Relaxed structures from a DFT study of interstitial F in amorphous In-Ga oxide (In:Ga = 3:1)

They can include metastable forms and reference structures, such as a clean host or a free molecule. Learned potentials proposed many of the starting structures, and made any amorphous part.

A periodic cell (FGa18In54O108, charge -1), relaxed in r2SCAN:
181
Lattice="13.272 0 0 0 13.272 0 0 0 13.272" pbc="T T T"
O 8.682 7.364 0.037
O 5.862 2.369 0.191
O 5.207 12.887 0.219
O 8.557 4.781 0.265
O 3.266 2.275 0.409
O 3.677 5.17 0.38
O 8.602 9.928 0.415
O 11.452 2.743 0.492
O 1.121 6.886 0.513
O 3.334 10.434 0.715
In 12.193 0.463 0.828
O 5.884 7.259 0.827
Ga 12.858 10.601 0.906
In 9.599 11.696 0.854
Ga 7.411 6.125 1.101
In 6.911 0.724 1.242
In 12.749 4.218 1.205
O 11.316 5.812 1.301
In 12.563 7.598 1.301
O 6.042 10.492 1.32
In 9.653 2.709 1.482
In 4.711 3.689 1.485
O 1.511 3.957 1.626
Ga 9.031 8.604 1.648
O 11.453 11.368 1.859
In 4.228 11.963 1.921
In 2.039 1.836 2.021
O 6.466 4.7 1.991
In 4.918 8.852 2.022
In 2.297 5.98 2.079
O 10.818 8.486 2.153
O 0.077 9.456 2.296
O 0.294 0.724 2.407
O 10.694 1.026 2.436
O 8.003 1.899 2.612
O 8.49 6.865 2.552
O 8.46 12.241 2.595
Ga 10.107 5.892 2.687
O 3.152 7.905 2.653
O 9.382 4.229 2.921
O 5.794 13.226 2.905
O 2.942 0.049 3.046
O 3.728 2.74 3.065
O 12.245 3.714 3.124
O 0.473 6.661 3.158
O 8.177 9.348 3.18
In 6.91 11.053 3.323
O 3.804 5.335 3.483
O 4.811 10.636 3.546
In 7.472 3.732 3.569
In 11.607 10.098 3.602
O 5.886 7.885 3.702
In 12.151 1.798 3.817
In 1.49 8.662 3.774
In 9.139 0.368 3.958
O 2.005 10.731 3.962
In 1.071 12.662 4.027
In 4.72 1.235 4.192
Ga 7.664 7.876 4.222
In 12.879 5.132 4.445
O 10.815 6.16 4.404
Ga 3.488 3.916 4.681
In 4.39 6.938 4.741
O 12.51 11.792 4.714
O 5.907 3.096 4.76
O 0.49 1.168 4.972
O 1.575 4.33 4.969
O 10.748 1.056 5.147
O 13.099 9.101 5.107
O 10.381 9.296 5.079
O 7.859 6.139 5.175
In 3.617 11.324 5.161
O 7.771 1.027 5.398
O 9.722 11.957 5.431
O 2.569 7.707 5.508
O 3.296 2.276 5.613
O 9.051 3.642 5.622
Ga 9.539 5.386 5.574
O 7.112 11.065 5.577
O 4.663 13.076 5.761
O 12.221 3.54 5.935
In 11.514 7.812 5.949
O 7.949 8.663 5.953
Ga 9.031 10.295 5.98
Ga 11.339 12.635 6.074
O 3.884 5.151 6.209
O 13.042 6.344 6.223
Ga 0.272 10.552 6.212
O 1.632 11.909 6.227
In 1.034 2.624 6.267
In 7.255 2.838 6.518
In 1.857 5.846 6.502
In 6.712 12.933 6.454
O 5.473 7.436 6.556
O 4.253 10.046 6.583
In 10.457 2.359 6.812
Ga 6.996 6.436 6.854
In 6.222 9.444 6.861
O 10.349 6.153 7.046
O 12.183 11.299 7.247
In 3.908 1.327 7.44
O 6.523 4.672 7.359
O 11.548 0.64 7.491
In 2.981 8.73 7.468
O 5.98 1.529 7.573
In 12.245 4.931 7.675
O 1.109 9.686 7.739
O 1.017 4.207 7.769
Ga 4.726 4.651 7.839
O 1.745 1.395 7.893
O 11.415 8.565 7.94
O 9.325 10.4 7.877
O 8.663 2.298 8.095
O 1.917 7.006 8.208
In 1.571 12.568 8.176
O 3.824 3.202 8.442
O 7.77 7.039 8.395
O 11.062 3.497 8.479
Ga 11.148 10.386 8.508
O 7.051 12.547 8.452
O 3.61 12.727 8.511
O 6.03 10.114 8.827
In 9.867 7.115 8.923
In 0.127 8.129 8.863
O 4.835 5.791 9.286
O 12.164 6.359 9.258
In 7.152 1.374 9.405
In 1.913 3.131 9.366
O 3.786 8.531 9.39
In 11.724 0.45 9.504
In 8.635 11.595 9.521
In 5.255 12.021 9.525
O 10.772 11.822 9.684
In 9.569 3.552 9.866
O 0.414 12.572 9.941
In 3.016 6.646 10.046
O 0.068 1.996 10.145
In 6.81 6.027 10.071
O 12.375 9.623 10.101
Ga 5.304 9.108 10.202
O 7.546 3.235 10.418
O 8.937 5.691 10.389
O 8.475 0.17 10.479
O 5.56 0.561 10.574
O 1.964 4.881 10.645
O 9.855 8.461 10.557
O 1.014 7.484 10.733
O 10.582 1.694 10.804
O 6.461 7.948 11.022
O 2.773 2.26 11.121
In 13.033 5.818 11.111
O 7.654 10.653 11.102
O 11.1 4.478 11.251
O 4.91 10.702 11.3
In 0.128 10.976 11.297
In 1.326 0.707 11.388
O 2.017 10.124 11.424
Ga 11.443 8.795 11.529
In 12.164 2.744 11.767
In 8.23 8.814 11.837
O 2.945 12.834 11.898
Ga 9.303 0.68 11.996
O 6.095 5.29 11.981
O 3.666 7.458 11.959
In 4.397 1.138 12.201
O 11.67 7.112 12.256
F 10.815 10.345 12.333
Ga 3.315 11.091 12.275
In 7.247 3.545 12.434
In 9.949 5.857 12.37
O 0.202 4.354 12.507
In 1.797 8.348 12.497
In 2.253 3.847 12.576
In 6.548 11.343 12.741
Ga 4.881 6.411 12.807
O 13.016 9.258 12.871
O 10.645 13.072 12.911
O 0.347 1.562 12.957
O 8.639 2.064 13.028
O 0.115 12.014 13.131
O 7.994 12.786 13.186

A periodic cell (FGa18In54O108, charge -1), relaxed in HSE06:
181
Lattice="13.272 0 0 0 13.272 0 0 0 13.272" pbc="T T T"
O 8.686 7.387 0.028
O 5.851 2.377 0.163
O 8.524 4.82 0.219
O 5.198 12.891 0.202
O 3.249 2.266 0.403
O 3.673 5.152 0.384
O 8.629 9.933 0.428
O 11.46 2.743 0.494
O 1.117 6.879 0.543
O 3.368 10.491 0.742
In 12.208 0.422 0.824
O 5.869 7.243 0.826
Ga 12.811 10.556 0.9
In 9.576 11.708 0.896
Ga 7.406 6.128 1.099
In 6.883 0.747 1.222
In 12.747 4.21 1.199
O 11.355 5.814 1.337
O 6.06 10.479 1.32
In 12.583 7.586 1.374
In 9.677 2.642 1.479
In 4.707 3.674 1.462
O 1.504 3.957 1.614
Ga 9.054 8.592 1.644
O 11.436 11.343 1.87
In 4.243 11.996 1.934
In 2.049 1.847 2.035
O 6.459 4.677 1.974
In 4.918 8.861 2.023
In 2.294 5.986 2.092
O 10.835 8.495 2.162
O 0.081 9.462 2.318
O 0.31 0.725 2.393
O 10.716 0.996 2.441
O 8.501 6.843 2.537
O 8.021 1.86 2.594
O 3.147 7.929 2.646
O 8.469 12.211 2.647
Ga 10.103 5.854 2.681
O 5.769 0.011 2.874
O 9.377 4.19 2.871
O 2.937 0.066 3.052
O 3.73 2.768 3.059
O 12.28 3.695 3.129
O 0.488 6.663 3.183
O 8.176 9.319 3.172
In 6.924 11.023 3.325
In 7.48 3.687 3.517
O 3.774 5.365 3.507
O 4.833 10.672 3.545
In 11.622 10.104 3.62
O 5.873 7.893 3.704
In 12.163 1.781 3.803
In 1.504 8.685 3.787
In 9.15 0.35 3.977
O 2.02 10.749 3.999
In 1.08 12.669 4.035
In 4.72 1.261 4.191
Ga 7.653 7.878 4.23
In 12.871 5.128 4.445
O 10.813 6.132 4.395
O 5.961 3.068 4.739
Ga 3.455 3.938 4.683
O 12.521 11.808 4.714
In 4.383 6.954 4.753
O 0.515 1.188 4.952
O 1.562 4.333 4.989
O 10.764 1.059 5.143
O 13.111 9.115 5.118
O 10.401 9.3 5.096
O 7.879 6.174 5.19
In 3.639 11.336 5.167
O 7.803 1.017 5.416
O 9.735 11.953 5.442
O 2.569 7.71 5.516
O 3.324 2.295 5.604
O 9.066 3.657 5.631
Ga 9.542 5.4 5.584
O 7.104 11.087 5.581
O 4.674 13.089 5.746
O 12.229 3.543 5.949
O 7.934 8.702 5.946
In 11.528 7.823 5.966
Ga 9.039 10.3 5.993
Ga 11.349 12.634 6.075
O 3.867 5.162 6.215
O 13.033 6.34 6.217
Ga 0.283 10.551 6.239
In 1.014 2.635 6.27
O 1.629 11.907 6.265
In 7.273 2.837 6.506
In 1.846 5.857 6.507
O 5.487 7.447 6.542
In 6.714 12.946 6.457
O 4.24 10.021 6.561
In 10.456 2.358 6.806
Ga 6.989 6.433 6.853
In 6.212 9.46 6.853
O 10.355 6.183 7.044
O 12.172 11.289 7.241
O 6.513 4.668 7.321
In 3.925 1.36 7.431
O 11.544 0.641 7.492
In 2.971 8.733 7.479
O 5.991 1.539 7.567
In 12.244 4.93 7.671
O 1.098 9.649 7.746
O 1.011 4.211 7.774
Ga 4.729 4.66 7.83
O 1.76 1.423 7.877
O 9.321 10.409 7.891
O 11.417 8.565 7.958
O 8.664 2.289 8.086
O 1.922 7.003 8.212
In 1.599 12.617 8.18
O 3.826 3.216 8.441
O 7.769 7.035 8.387
O 11.031 3.522 8.454
Ga 11.144 10.387 8.507
O 7.055 12.556 8.453
O 3.629 12.764 8.496
O 5.995 10.14 8.809
In 9.855 7.119 8.919
In 0.123 8.115 8.877
O 4.846 5.806 9.268
O 12.173 6.343 9.251
In 7.161 1.372 9.4
In 1.921 3.146 9.364
O 3.788 8.526 9.393
In 11.732 0.441 9.495
In 8.636 11.608 9.529
In 5.256 12.047 9.523
O 10.772 11.825 9.675
In 9.571 3.539 9.861
O 0.434 12.56 9.932
In 3.023 6.637 10.04
O 0.065 1.992 10.13
In 6.799 6.082 10.076
O 12.389 9.614 10.12
Ga 5.298 9.137 10.197
O 7.58 3.198 10.431
O 8.921 5.692 10.364
O 8.46 0.165 10.498
O 5.552 0.58 10.563
O 1.992 4.873 10.649
O 9.851 8.45 10.559
O 1 7.447 10.731
O 10.594 1.664 10.799
O 6.474 7.992 11.009
O 2.761 2.26 11.12
In 13.002 5.798 11.108
O 7.651 10.669 11.112
O 11.071 4.447 11.252
O 4.901 10.723 11.293
In 0.144 10.965 11.295
In 1.323 0.715 11.363
Ga 11.449 8.773 11.534
O 2.01 10.102 11.489
In 12.153 2.726 11.764
In 8.247 8.845 11.846
O 6.075 5.291 11.948
O 2.926 12.831 11.878
Ga 9.301 0.682 12.004
O 3.641 7.424 11.962
In 4.378 1.128 12.187
O 11.642 7.07 12.214
In 9.912 5.866 12.322
F 10.822 10.321 12.325
Ga 3.314 11.099 12.295
In 7.243 3.554 12.421
O 0.198 4.334 12.488
In 1.765 8.3 12.485
In 2.25 3.85 12.572
In 6.541 11.352 12.749
Ga 4.869 6.393 12.809
O 0.297 1.51 12.913
O 12.994 9.199 12.895
O 8.639 2.074 13.027
O 10.612 13.075 12.957
O 0.077 11.963 13.127
O 7.975 12.788 13.223
